Relaxed point defects in CN2HfZr2 (Immm)

Each is one defect in a periodic cell, named by the atoms that it adds and removes. Nearby atoms may have rearranged, and its site needn't be the most stable one. Unless it was free, the lattice is the bulk crystal's, which may come from another functional.

One interstitial H atom (C2HHf2N4Zr4), relaxed in r2SCAN with the lattice free:
13
Lattice="-3.2781 -0.015 -4.6222 -3.2838 0.0172 4.6262 1.6402 4.9266 -2.2961" pbc="T T T"
C -3.276 -0.014 -4.613
N -3.262 3.313 -4.593
N -1.543 1.586 -2.392
Hf -3.271 0.007 -2.289
Zr -3.273 3.296 -2.279
Zr -0.004 3.309 -2.305
C -1.648 4.82 -2.232
H -3.276 1.633 -1.12
Zr -4.883 1.611 -0.007
Zr -1.684 1.609 -0.005
N -3.299 3.446 0.086
N -1.735 1.604 2.234
Hf -3.287 0.018 2.305
